Relaxed point defects in InCdNaI3Br (Pnma)

Each is one defect in a periodic cell, named by the atoms that it adds and removes. Nearby atoms may have rearranged, and its site needn't be the most stable one. Unless it was free, the lattice is the bulk crystal's, which may come from another functional.

I in place of one In atom (Br12Cd12I37In11Na12, charge -3, atomic moments summing to 0.6 μB), relaxed in r2SCAN:
84
Lattice="0 -13.1423 0 -13.6616 0 0 0 0 -16.4731" pbc="T T T"
I -5.248 -12.05 -15.879
I -5.194 -7.622 -15.939
I -5.19 -3.337 -15.945
Br -1.085 -7.584 -15.153
Br -1.083 -3.371 -15.154
Br -1.057 -12.051 -15.089
Na -12.785 -9.81 -14.966
Na -12.722 -5.479 -14.967
Na -12.777 -1.146 -14.967
Cd -8.005 -12.054 -14.786
Cd -7.975 -7.626 -14.823
Cd -7.967 -3.336 -14.827
I -10.726 -12.05 -13.797
I -10.695 -7.656 -13.805
I -10.695 -3.305 -13.81
In -2.976 -9.852 -13.697
In -3.031 -5.482 -13.731
In -2.967 -1.111 -13.697
I -7.139 -9.835 -12.973
I -7.141 -1.132 -12.972
I -7.1 -5.478 -12.948
I -0.112 -9.704 -11.864
I -0.113 -1.256 -11.867
I -0.167 -5.476 -11.734
I -3.954 -12.043 -11.197
In -9.914 -9.901 -10.954
I -3.805 -7.648 -10.99
In -9.93 -5.474 -11.035
I -3.809 -3.312 -10.991
In -9.908 -1.067 -10.948
Cd -1.1 -12.052 -10.01
Na -5.97 -9.858 -9.992
Na -5.959 -1.112 -9.998
Cd -1.029 -7.648 -9.912
Cd -1.036 -3.306 -9.906
Br -8.018 -7.628 -9.793
Na -5.914 -5.48 -9.757
Br -8.02 -3.335 -9.773
Br -7.934 -12.064 -9.615
I -11.758 -12.042 -8.564
I -11.8 -7.623 -8.613
I -11.803 -3.319 -8.609
I -1.592 -9.693 -7.913
I -1.6 -1.255 -7.914
I -1.696 -5.476 -7.849
Br -5.979 -9.567 -7.21
Br -5.941 -1.413 -7.218
Br -5.905 -5.495 -6.963
Na -7.864 -7.523 -6.864
Na -7.831 -3.438 -6.839
Na -7.112 -12.071 -6.598
Cd -12.511 -9.867 -6.618
Cd -12.639 -5.466 -6.587
Cd -12.514 -1.067 -6.614
I -3.597 -12.044 -5.506
I -9.781 -9.841 -5.498
I -9.903 -5.472 -5.457
I -9.777 -1.097 -5.506
In -3.719 -8.865 -5.373
In -3.688 -2.09 -5.357
I -13.334 -12.038 -4.723
I -13.436 -7.686 -4.739
I -13.439 -3.249 -4.736
I -6.635 -7.705 -3.41
I -6.628 -3.253 -3.412
I -6.83 -12.046 -3.266
In -10.525 -12.044 -2.886
In -10.605 -7.706 -2.797
In -10.603 -3.242 -2.795
I -2.993 -5.474 -2.597
I -2.985 -9.852 -2.06
I -2.984 -1.094 -2.048
Cd -5.7 -5.484 -1.674
Cd -5.81 -9.856 -1.555
Cd -5.808 -1.098 -1.56
Na -0.833 -12.043 -1.515
Na -0.907 -7.588 -1.549
Na -0.901 -3.355 -1.548
Br -12.568 -9.813 -1.354
Br -12.525 -5.472 -1.375
Br -12.564 -1.127 -1.355
I -8.64 -9.836 -0.359
I -8.6 -5.478 -0.439
I -8.635 -1.122 -0.362

Na in place of one Br atom (Br11Cd12I36In12Na13, charge +2), relaxed in r2SCAN:
84
Lattice="0 -13.1423 0 -13.6616 0 0 0 0 -16.4731" pbc="T T T"
I -5.051 -12.04 -16.116
I -5.073 -3.285 -16.073
I -5.107 -7.643 -16.042
Br -1.014 -3.247 -15.078
Cd -7.829 -12.07 -14.971
Br -1.033 -12.015 -15.038
Br -1.022 -7.639 -15.017
Na -12.708 -1.052 -14.953
Na -12.673 -9.831 -14.892
Na -12.706 -5.455 -14.888
Cd -7.863 -7.623 -14.81
Cd -7.825 -3.275 -14.813
I -10.543 -12.053 -13.784
I -10.58 -3.25 -13.774
In -3.041 -1.062 -13.751
In -2.935 -9.826 -13.701
I -10.555 -7.641 -13.691
In -2.934 -5.406 -13.686
I -6.956 -9.873 -13.02
I -6.96 -5.446 -12.958
I -6.864 -1.061 -13.024
I -0.047 -9.818 -11.672
I -0.108 -5.431 -11.659
I -0.117 -1.097 -11.689
Na -8.48 -12.156 -11.489
I -3.645 -12.023 -10.964
In -9.611 -5.302 -10.951
In -10.609 -1.469 -10.998
I -3.683 -7.534 -10.935
I -3.745 -3.212 -10.875
In -10.128 -9.313 -10.833
Na -5.72 -9.666 -10.098
Cd -0.987 -7.645 -9.88
Cd -0.987 -11.991 -9.841
Cd -1.071 -3.304 -9.831
Na -5.803 -5.346 -9.685
Br -7.841 -3.19 -9.551
Br -7.809 -7.598 -9.539
Na -5.727 -1.023 -9.535
Br -7.359 -11.715 -9.069
I -11.861 -12.053 -8.59
I -11.882 -7.603 -8.557
I -11.947 -3.278 -8.566
I -1.681 -9.823 -7.833
I -1.679 -5.496 -7.799
I -1.699 -1.058 -7.819
Br -5.761 -5.506 -6.81
Na -7.992 -7.415 -6.671
Na -7.76 -3.316 -6.667
Br -5.707 -1.175 -6.67
Cd -12.555 -9.858 -6.541
Cd -12.654 -1.073 -6.502
Na -7.89 -12.318 -6.379
Cd -12.701 -5.454 -6.384
I -9.805 -9.846 -5.551
I -9.968 -5.409 -5.441
In -3.861 -3.347 -5.444
I -9.959 -1.186 -5.416
In -3.558 -12.215 -5.179
In -3.555 -7.497 -5.132
I -13.499 -12.009 -4.713
I -13.504 -7.714 -4.682
I -13.552 -3.248 -4.668
I -6.584 -12.007 -3.479
I -6.595 -7.695 -3.503
I -6.636 -3.321 -3.44
In -10.663 -12.029 -2.697
In -10.652 -7.682 -2.684
In -10.67 -3.295 -2.656
I -3.011 -1.09 -2.681
I -2.982 -9.839 -2.63
I -3.009 -5.507 -2.605
Cd -5.76 -1.114 -1.655
Cd -5.74 -9.817 -1.618
Cd -5.783 -5.493 -1.62
Na -0.865 -3.29 -1.47
Na -0.913 -12.021 -1.441
Na -0.905 -7.674 -1.41
Br -12.563 -9.851 -1.3
Br -12.567 -5.511 -1.307
Br -12.574 -1.051 -1.345
I -8.528 -9.824 -0.39
I -8.544 -5.482 -0.369
I -8.528 -1.113 -0.429

Na in place of one Br atom (Br11Cd12I36In12Na13, charge -2), relaxed in r2SCAN:
84
Lattice="0 -13.1423 0 -13.6616 0 0 0 0 -16.4731" pbc="T T T"
I -5.125 -12.06 -16.065
I -5.157 -7.647 -16.103
I -5.174 -3.225 -16.071
Br -1.232 -7.675 -15.157
Br -1.069 -12.016 -15.103
Cd -7.95 -12.009 -14.98
Cd -8.016 -3.293 -14.975
Br -1.172 -3.068 -15.019
Cd -8.118 -7.612 -14.906
Na -12.915 -5.525 -14.915
Na -12.714 -0.978 -14.943
Na -12.816 -9.795 -14.837
I -10.797 -3.34 -14.193
In -3.063 -5.345 -13.826
I -10.583 -12.045 -13.698
In -3.103 -9.82 -13.692
I -10.757 -7.64 -13.697
In -3.056 -0.867 -13.526
I -6.979 -9.718 -13.203
I -7.087 -5.427 -13.093
I -7.105 -1.157 -13.086
I -0.411 -9.809 -11.752
I -0.263 -5.358 -11.786
Na -7.629 -11.832 -11.276
I -13.632 -0.841 -11.329
I -3.85 -7.483 -11.186
I -3.719 -3.287 -11.167
In -10.006 -2.027 -11.067
In -9.771 -5.713 -10.929
I -4.552 -12.021 -10.815
In -11.056 -10.135 -10.515
Cd -1.139 -7.592 -9.939
Na -5.928 -5.523 -9.804
Cd -1.029 -3.173 -9.788
Br -7.888 -7.697 -9.647
Br -7.666 -3.29 -9.509
Na -4.974 -9.502 -9.212
Na -5.31 -1.423 -9.249
I -9.229 -12.723 -8.997
I -11.971 -7.432 -8.791
Cd -12.727 -12.833 -8.704
I -11.896 -3.565 -8.621
I -2.046 -9.574 -7.883
I -1.828 -5.428 -7.887
I -2.27 -1.276 -7.855
Cd -12.451 -10.313 -7.644
Br -5.814 -5.514 -6.91
Br -5.93 -9.836 -6.658
Na -7.889 -7.675 -6.737
Na -7.817 -3.287 -6.622
Br -5.928 -1.072 -6.544
Cd -12.702 -5.466 -6.443
Cd -12.516 -1.037 -6.408
Na -7.825 -12.018 -6.302
I -10.07 -9.846 -5.694
In -3.326 -12.025 -5.543
In -3.792 -7.64 -5.457
I -9.892 -5.479 -5.503
In -3.819 -3.266 -5.498
I -9.822 -1.153 -5.105
I -13.573 -7.635 -4.78
I -0.005 -11.876 -4.669
I -13.566 -3.241 -4.694
I -6.727 -7.629 -3.505
I -6.694 -11.985 -3.379
I -6.728 -3.321 -3.429
In -10.858 -7.722 -2.976
In -10.849 -11.895 -2.934
I -3.077 -9.825 -2.688
In -10.732 -3.293 -2.658
I -3.067 -1.068 -2.732
I -3.032 -5.418 -2.6
Cd -5.813 -9.776 -1.668
Cd -5.775 -5.492 -1.676
Cd -5.794 -1.084 -1.694
Na -0.939 -12.005 -1.557
Na -0.989 -7.629 -1.605
Na -0.961 -3.227 -1.453
Br -12.628 -1.061 -1.351
Br -12.689 -9.77 -1.26
Br -12.709 -5.46 -1.286
I -8.672 -9.823 -0.468
I -8.637 -5.517 -0.492
I -8.632 -1.053 -0.501

Na in place of one Br atom (Br11Cd12I36In12Na13, charge -4), relaxed in r2SCAN:
84
Lattice="0 -13.1423 0 -13.6616 0 0 0 0 -16.4731" pbc="T T T"
I -5.029 -7.574 -16.175
I -5.063 -11.994 -16.132
I -5.071 -3.266 -16.095
Cd -8.647 -11.912 -15.297
Br -1.098 -7.653 -15.106
Br -1.142 -12.06 -15.047
Cd -8.003 -7.656 -14.974
Br -1.167 -3.292 -15.026
Cd -7.968 -3.241 -14.983
Na -12.829 -5.508 -14.852
Na -12.89 -9.897 -14.698
Na -12.911 -1.07 -14.728
I -10.756 -3.277 -13.991
I -10.707 -7.729 -13.872
In -3.014 -5.531 -13.703
In -3.263 -0.993 -13.483
In -3.269 -9.927 -13.427
I -7.152 -5.442 -13.116
I -6.722 -9.392 -13.021
I -7.06 -1.431 -12.87
I -11.19 -12.144 -12.835
Na -8.171 -11.852 -12.389
I -0.353 -5.492 -11.677
I -0.34 -9.836 -11.537
I -0.424 -1.036 -11.442
I -4.215 -12.036 -11.042
In -9.924 -5.653 -10.971
I -3.944 -3.402 -11.021
In -10.091 -1.643 -11.026
I -3.885 -7.651 -10.796
In -10.8 -9.87 -10.507
Na -6.043 -9.752 -9.756
Na -6.027 -5.52 -9.805
Cd -1.224 -3.293 -9.787
Cd -1.182 -7.802 -9.65
Na -5.874 -1.262 -9.633
Br -8.042 -7.602 -9.489
I -8.333 -12.171 -9.397
Br -7.978 -3.413 -9.449
Cd -13.053 -12.577 -8.969
I -12.023 -7.332 -8.627
I -12.044 -3.463 -8.648
I -1.866 -5.49 -7.778
I -2.347 -1.349 -7.818
Cd -11.787 -10.406 -7.655
I -1.747 -9.899 -7.675
Br -5.759 -5.431 -6.954
Br -5.76 -9.87 -6.915
Br -5.931 -1.069 -6.76
Cd -12.734 -0.949 -6.706
Na -7.673 -7.614 -6.624
Na -7.789 -3.281 -6.583
Na -7.737 -11.984 -6.36
Cd -12.69 -5.413 -6.404
In -3.637 -12.077 -5.676
I -9.812 -9.753 -5.461
In -3.494 -7.768 -5.535
I -9.847 -5.426 -5.532
In -3.769 -3.337 -5.535
I -9.912 -1.053 -5.521
I -13.562 -3.144 -4.766
I -13.442 -11.931 -4.658
I -13.53 -7.569 -4.679
I -6.411 -7.576 -3.628
I -6.581 -12.001 -3.455
I -6.546 -3.296 -3.534
In -10.781 -11.969 -2.852
In -10.766 -7.555 -2.856
In -10.682 -3.209 -2.816
I -2.952 -9.823 -2.747
I -2.994 -1.067 -2.721
I -2.895 -5.415 -2.642
Cd -5.666 -5.443 -1.716
Cd -5.672 -9.809 -1.643
Cd -5.691 -1.031 -1.604
Na -0.908 -12.027 -1.509
Na -0.864 -7.618 -1.511
Na -0.928 -3.205 -1.445
Br -12.576 -9.827 -1.181
Br -12.61 -5.366 -1.247
Br -12.588 -1.076 -1.195
I -8.523 -9.386 -0.85
I -8.551 -1.396 -0.76
I -8.53 -5.431 -0.519

Na in place of one Br atom (Br11Cd12I36In12Na13, charge -1, atomic moments summing to 0.5 μB), relaxed in r2SCAN:
84
Lattice="0 -13.1423 0 -13.6616 0 0 0 0 -16.4731" pbc="T T T"
I -5.198 -12.008 -16.069
I -5.207 -7.63 -16.085
I -5.225 -3.235 -16.091
Br -1.192 -7.692 -15.115
Cd -8.002 -11.972 -14.968
Br -1.163 -12.033 -15.05
Cd -8.061 -3.294 -15.043
Br -1.209 -3.144 -15.044
Na -12.841 -9.836 -14.854
Cd -8.034 -7.583 -14.922
Na -12.944 -5.481 -14.911
Na -12.852 -0.989 -14.901
I -10.828 -3.299 -14.236
I -10.655 -12.014 -13.759
I -10.737 -7.591 -13.786
In -3.038 -5.429 -13.802
In -3.341 -1.028 -13.745
In -3.002 -9.892 -13.588
I -7.079 -9.742 -13.103
I -7.138 -5.388 -13.086
I -7.147 -1.142 -13.126
I -0.241 -9.834 -11.679
I -0.156 -5.378 -11.709
I -13.514 -0.868 -11.298
Na -7.286 -11.973 -11.178
I -3.64 -3.309 -11.173
In -10.549 -9.686 -11.118
I -3.782 -7.524 -11.09
In -10.029 -2.028 -11.099
I -4.287 -12.153 -10.897
In -9.758 -5.528 -10.891
Cd -1.043 -7.634 -9.89
Na -5.864 -5.512 -9.788
Cd -0.978 -3.167 -9.793
Br -7.976 -7.563 -9.693
Br -7.587 -3.236 -9.51
I -9.362 -12.536 -9.187
Na -4.687 -9.7 -9.2
Na -5.147 -1.498 -9.237
Cd -12.69 -12.602 -8.825
I -11.948 -7.615 -8.662
I -11.89 -3.45 -8.495
I -1.786 -5.446 -7.868
I -1.949 -9.623 -7.79
I -2.132 -1.284 -7.8
Cd -12.551 -10.36 -7.208
Br -5.8 -5.522 -6.889
Br -5.996 -9.894 -6.797
Na -7.896 -7.668 -6.788
Na -7.822 -3.306 -6.626
Br -5.924 -1.031 -6.6
Na -7.916 -12.052 -6.416
Cd -12.701 -5.512 -6.44
Cd -12.689 -1.005 -6.438
I -10.067 -9.86 -5.612
I -9.913 -5.495 -5.459
In -3.735 -12.005 -5.444
In -3.76 -7.62 -5.447
In -3.786 -3.279 -5.447
I -9.931 -1.139 -5.268
I -13.598 -7.664 -4.739
I -13.606 -3.256 -4.685
I -0.026 -11.93 -4.649
I -6.743 -7.65 -3.528
I -6.742 -3.304 -3.464
I -6.706 -11.971 -3.431
In -10.878 -11.962 -2.855
In -10.866 -7.711 -2.907
I -3.109 -9.815 -2.659
In -10.779 -3.261 -2.707
I -3.12 -1.067 -2.693
I -3.079 -5.444 -2.614
Cd -5.851 -9.767 -1.665
Cd -5.833 -5.502 -1.714
Cd -5.855 -1.067 -1.701
Na -0.982 -7.641 -1.554
Na -1.017 -12.002 -1.492
Na -0.981 -3.25 -1.476
Br -12.715 -9.82 -1.254
Br -12.715 -5.464 -1.293
Br -12.695 -1.046 -1.319
I -8.651 -5.505 -0.522
I -8.644 -1.017 -0.517
I -8.665 -9.794 -0.445

Na in place of one Br atom (Br11Cd12I36In12Na13, charge -3, atomic moments summing to 0.6 μB), relaxed in r2SCAN:
84
Lattice="0 -13.1423 0 -13.6616 0 0 0 0 -16.4731" pbc="T T T"
I -5.092 -7.598 -16.18
I -4.987 -12.02 -16.132
I -5.109 -3.27 -16.093
Cd -8.003 -11.963 -15.193
Br -1.197 -7.595 -15.135
Br -1.149 -12.055 -15.013
Br -1.174 -3.234 -15.028
Cd -8.085 -7.595 -14.899
Na -12.889 -5.469 -14.868
Cd -8.021 -3.313 -14.941
Na -12.934 -9.816 -14.802
Na -12.882 -1.06 -14.789
I -10.777 -3.294 -13.907
I -10.783 -7.642 -13.82
In -3.057 -5.434 -13.72
In -3.474 -0.955 -13.599
I -10.782 -12.064 -13.512
In -3.188 -9.869 -13.537
I -6.815 -9.448 -13.083
I -7.104 -5.445 -13.066
I -7.006 -1.427 -12.941
Na -7.956 -11.913 -12.064
I -0.329 -9.788 -11.708
I -0.33 -5.425 -11.717
I -0.101 -0.897 -11.341
I -4.342 -12.012 -11.091
I -3.844 -3.299 -11.024
In -10.094 -1.645 -10.953
In -10.842 -9.915 -10.868
I -3.876 -7.601 -10.9
In -9.923 -5.647 -10.949
Cd -1.161 -7.714 -9.785
Na -5.984 -5.479 -9.794
Cd -1.115 -3.219 -9.792
Na -5.949 -9.68 -9.681
Br -8.007 -7.602 -9.551
Br -7.932 -3.349 -9.497
Na -5.794 -1.224 -9.524
I -8.465 -12.236 -9.208
Cd -12.891 -12.92 -8.731
I -11.993 -7.419 -8.699
I -11.928 -3.54 -8.657
Cd -11.884 -10.457 -8.04
I -2.253 -1.235 -7.855
I -1.771 -9.787 -7.771
I -1.831 -5.444 -7.798
Br -5.782 -9.818 -6.852
Br -5.803 -5.461 -6.93
Na -7.788 -7.672 -6.679
Br -5.91 -1.12 -6.674
Na -7.814 -3.309 -6.616
Cd -12.687 -5.461 -6.428
Cd -12.492 -0.96 -6.366
Na -7.68 -11.972 -6.271
I -10.013 -9.875 -5.711
In -3.249 -12.024 -5.641
In -3.627 -7.75 -5.621
In -3.828 -3.264 -5.577
I -9.878 -5.477 -5.5
I -9.771 -1.108 -5.195
I -13.551 -7.603 -4.696
I -13.528 -3.217 -4.702
I -13.621 -11.961 -4.535
I -6.654 -7.609 -3.57
I -6.675 -3.308 -3.457
I -6.689 -11.991 -3.351
In -10.877 -11.897 -2.861
In -10.856 -7.679 -2.928
I -3.026 -9.808 -2.757
I -2.963 -5.42 -2.693
In -10.691 -3.266 -2.669
I -3.037 -1.093 -2.733
Cd -5.749 -9.744 -1.704
Cd -5.693 -5.477 -1.734
Cd -5.733 -1.089 -1.654
Na -0.973 -7.596 -1.55
Na -0.992 -12.043 -1.448
Na -0.933 -3.254 -1.448
Br -12.621 -5.446 -1.255
Br -12.699 -9.787 -1.214
Br -12.603 -1.087 -1.218
I -8.646 -9.647 -0.56
I -8.608 -5.472 -0.48
I -8.624 -1.205 -0.543

Na in place of one I atom (Br12Cd12I35In12Na13, charge +2), relaxed in r2SCAN:
84
Lattice="0 -13.1423 0 -13.6616 0 0 0 0 -16.4731" pbc="T T T"
I -5.086 -12.03 -16.085
I -5.119 -7.639 -16.054
I -5.081 -3.259 -16.095
Br -1.123 -12.022 -15.094
Br -1.129 -7.657 -15.064
Br -1.103 -3.245 -15.055
Na -12.826 -1.047 -15.026
Cd -7.818 -12.008 -14.919
Na -12.813 -9.803 -14.942
Na -12.816 -5.486 -14.912
Cd -7.818 -3.273 -14.919
Cd -7.88 -7.628 -14.828
I -10.64 -12.022 -13.979
I -10.655 -3.253 -13.992
In -3.065 -9.804 -13.759
I -10.618 -7.649 -13.799
In -3.038 -1.107 -13.785
In -3.057 -5.461 -13.615
I -7.04 -9.852 -12.987
I -7.026 -5.413 -12.999
I -7.086 -1.079 -13.012
I -0.149 -5.465 -11.75
In -10.123 -1.072 -11.818
I -0.102 -9.908 -11.693
I -0.136 -1.022 -11.7
In -9.807 -9.757 -11.1
I -4.017 -12.041 -10.976
In -9.802 -5.434 -11.021
I -3.745 -7.697 -10.89
I -3.76 -3.221 -10.874
Cd -1.351 -12.012 -10.112
Cd -1.008 -7.646 -9.916
Cd -1.033 -3.303 -9.914
Na -5.818 -5.481 -9.751
Na -5.962 -9.817 -9.743
Br -7.925 -7.621 -9.665
Na -5.938 -1.101 -9.699
Br -8.047 -12.058 -9.456
Br -7.881 -3.317 -9.477
I -11.955 -3.274 -8.652
Na -9.569 -1.182 -8.703
I -11.904 -7.666 -8.646
I -1.532 -9.964 -7.895
I -1.682 -5.471 -7.852
I -1.547 -0.951 -7.883
Br -5.739 -9.79 -6.894
Br -5.704 -5.542 -6.867
Br -5.828 -1.075 -6.823
Na -7.805 -7.643 -6.744
Cd -12.571 -5.466 -6.654
Na -7.658 -11.915 -6.577
Na -7.639 -3.429 -6.565
Cd -12.683 -9.588 -6.385
Cd -12.85 -1.183 -6.17
I -10.021 -1.017 -5.692
I -9.955 -9.869 -5.626
I -9.917 -5.458 -5.5
In -3.866 -12.019 -5.418
In -3.836 -7.668 -5.446
In -3.845 -3.279 -5.42
I -13.525 -11.929 -4.711
I -13.572 -7.519 -4.655
I -13.609 -3.416 -4.649
I -6.682 -12.011 -3.488
I -6.677 -7.655 -3.521
I -6.674 -3.266 -3.491
In -10.721 -11.972 -2.655
I -3.06 -9.836 -2.665
In -10.688 -7.641 -2.72
I -3.071 -5.458 -2.693
I -3.053 -1.072 -2.718
In -10.731 -3.319 -2.629
Cd -5.787 -9.803 -1.667
Cd -5.792 -5.483 -1.68
Cd -5.766 -1.07 -1.676
Na -1.019 -12.018 -1.495
Na -1.017 -7.657 -1.463
Na -1.037 -3.263 -1.451
Br -12.65 -1.067 -1.409
Br -12.622 -9.842 -1.348
Br -12.617 -5.448 -1.311
I -8.556 -9.822 -0.42
I -8.56 -5.454 -0.43
I -8.539 -1.069 -0.444

Na in place of one I atom (Br12Cd12I35In12Na13, charge -2), relaxed in r2SCAN:
84
Lattice="0 -13.1423 0 -13.6616 0 0 0 0 -16.4731" pbc="T T T"
I -5.139 -12.053 -15.965
I -5.13 -7.736 -15.999
I -5.138 -3.295 -16.024
Br -1.169 -3.412 -15.261
Br -1.129 -12.056 -15.13
Br -1.116 -7.708 -15.089
Na -12.911 -1.175 -14.961
Na -12.832 -9.884 -14.892
Na -12.832 -5.508 -14.949
Cd -7.979 -12.072 -14.843
Cd -7.963 -7.691 -14.821
Cd -7.967 -3.313 -14.847
I -10.724 -12.08 -13.786
In -3.057 -5.515 -13.829
I -10.721 -3.297 -13.827
I -10.7 -7.694 -13.747
In -3.241 -1.024 -13.552
In -3.085 -10.015 -13.469
I -7.082 -5.502 -13.019
I -7.167 -9.898 -12.924
I -7.165 -1.117 -12.948
I -0.413 -1.313 -11.931
I -0.363 -5.522 -11.785
I -0.119 -9.856 -11.534
I -4.026 -12.103 -11.071
I -4.045 -3.367 -11.061
In -9.992 -1.154 -11.083
In -9.986 -9.763 -11.022
I -3.943 -7.668 -11.022
In -10.019 -5.383 -10.996
Cd -1.337 -3.395 -9.963
Cd -1.219 -7.68 -9.846
Na -6.035 -5.514 -9.801
Na -5.942 -9.916 -9.74
Na -5.953 -1.09 -9.735
Br -8.016 -7.702 -9.646
Br -8.014 -3.258 -9.604
Cd -12.988 -0.462 -9.28
Br -8.253 -12.108 -9.218
Cd -13.004 -10.947 -8.784
I -11.937 -7.179 -8.761
I -11.994 -3.243 -8.788
I -2.105 -9.806 -7.944
I -1.851 -5.5 -7.86
I -1.958 -1.316 -7.948
Na -10.583 -12.288 -7.44
Br -5.788 -9.735 -6.876
Br -5.805 -5.504 -6.935
Br -5.669 -1.272 -6.888
Na -7.793 -7.641 -6.746
Na -7.738 -3.283 -6.69
Cd -12.239 -9.631 -6.593
Cd -12.614 -5.327 -6.521
Na -7.259 -12.134 -6.378
In -3.844 -7.729 -5.554
I -9.822 -5.453 -5.56
In -2.89 -12.114 -5.525
In -3.728 -3.296 -5.547
I -9.556 -9.909 -5.369
I -9.657 -1.1 -5.403
I -13.422 -7.651 -4.786
I -13.459 -3.258 -4.757
I -13.428 -12.062 -4.72
I -6.646 -7.68 -3.431
I -6.622 -3.341 -3.446
I -6.615 -12.065 -3.328
In -10.737 -3.268 -2.955
In -10.701 -12.147 -2.856
I -2.994 -9.889 -2.684
In -10.693 -7.666 -2.705
I -2.994 -1.122 -2.657
I -3.002 -5.548 -2.576
Na -0.881 -3.368 -1.651
Na -0.845 -12.05 -1.592
Cd -5.714 -9.861 -1.608
Cd -5.74 -5.508 -1.627
Cd -5.724 -1.15 -1.634
Na -0.932 -7.714 -1.503
Br -12.562 -9.813 -1.291
Br -12.553 -5.572 -1.337
Br -12.592 -1.151 -1.337
I -8.604 -9.857 -0.37
I -8.58 -5.513 -0.403
I -8.586 -1.123 -0.395

Na in place of one I atom (Br12Cd12I35In12Na13, charge -4), loosely relaxed in r2SCAN:
84
Lattice="0 -13.1423 0 -13.6616 0 0 0 0 -16.4731" pbc="T T T"
I -5.202 -7.733 -16.048
I -5.159 -3.405 -15.923
I -5.031 -12.218 -15.489
Br -1.063 -3.375 -15.229
Br -1.14 -12.086 -15.091
Br -1.178 -7.686 -15.114
Na -12.808 -5.555 -14.92
Cd -7.928 -3.259 -14.882
Na -12.786 -1.141 -14.863
Cd -7.916 -12.119 -14.783
Na -12.845 -9.878 -14.799
Cd -7.951 -7.682 -14.828
In -3.243 -5.567 -13.856
In -3.124 -1.24 -13.758
In -3.235 -9.95 -13.713
I -10.744 -7.687 -13.721
I -10.69 -3.363 -13.714
I -10.694 -12.093 -13.617
I -7.15 -9.872 -12.887
I -7.151 -5.528 -12.943
I -7.177 -1.213 -12.811
I -0.324 -5.555 -11.778
I -0.185 -1.176 -11.765
I -0.246 -9.952 -11.707
I -3.819 -12.108 -10.969
I -3.91 -3.398 -10.973
In -10.004 -1.204 -10.969
In -9.991 -9.9 -10.923
I -3.919 -7.724 -10.917
In -10.003 -5.539 -10.946
Cd -1.144 -7.729 -9.902
Cd -1.162 -3.338 -9.866
Na -5.961 -1.229 -9.857
Cd -1.066 -12.198 -9.836
Na -5.963 -9.888 -9.789
Na -6.024 -5.528 -9.842
Br -7.931 -12.093 -9.634
Br -7.977 -7.717 -9.548
Br -8.061 -3.395 -9.493
I -11.999 -3.49 -8.814
I -11.922 -12.072 -8.683
I -11.962 -7.703 -8.676
I -1.736 -9.878 -7.861
I -1.837 -5.576 -7.874
I -1.729 -1.2 -7.928
Br -5.714 -1.3 -7.076
Br -5.698 -5.516 -7.007
Na -7.392 -12.088 -6.878
Br -5.678 -9.807 -6.915
Na -7.639 -7.584 -6.695
Cd -12.597 -9.973 -6.618
Cd -12.697 -5.452 -6.65
Na -7.583 -3.39 -6.576
Cd -11.217 -1.427 -6.218
I -9.74 -9.744 -5.846
I -9.901 -5.414 -5.607
In -3.121 -12.15 -5.435
In -3.875 -7.671 -5.374
In -3.799 -3.196 -5.177
I -13.405 -7.721 -4.796
I -0.069 -3.505 -4.76
I -13.149 -12.078 -4.671
I -8.458 -0.15 -4.287
Cd -5.489 -12.497 -3.885
I -6.682 -7.598 -3.58
In -10.638 -2.81 -3.594
I -6.573 -3.399 -3.431
Na -8.052 -10.335 -3.307
I -2.75 -9.852 -2.966
In -10.775 -7.524 -2.722
I -2.84 -1.155 -2.653
I -3.049 -5.541 -2.557
In -10.905 -11.961 -2.322
Cd -5.558 -10.721 -1.675
Na -0.99 -12.029 -1.552
Cd -5.822 -5.492 -1.56
Na -0.805 -3.34 -1.644
Na -1.016 -7.664 -1.509
Br -12.58 -5.616 -1.342
Br -12.593 -1.004 -1.269
Br -12.721 -9.759 -1.177
I -8.674 -5.496 -0.382
I -8.6 -1.059 -0.256
I -8.779 -9.86 -0.191
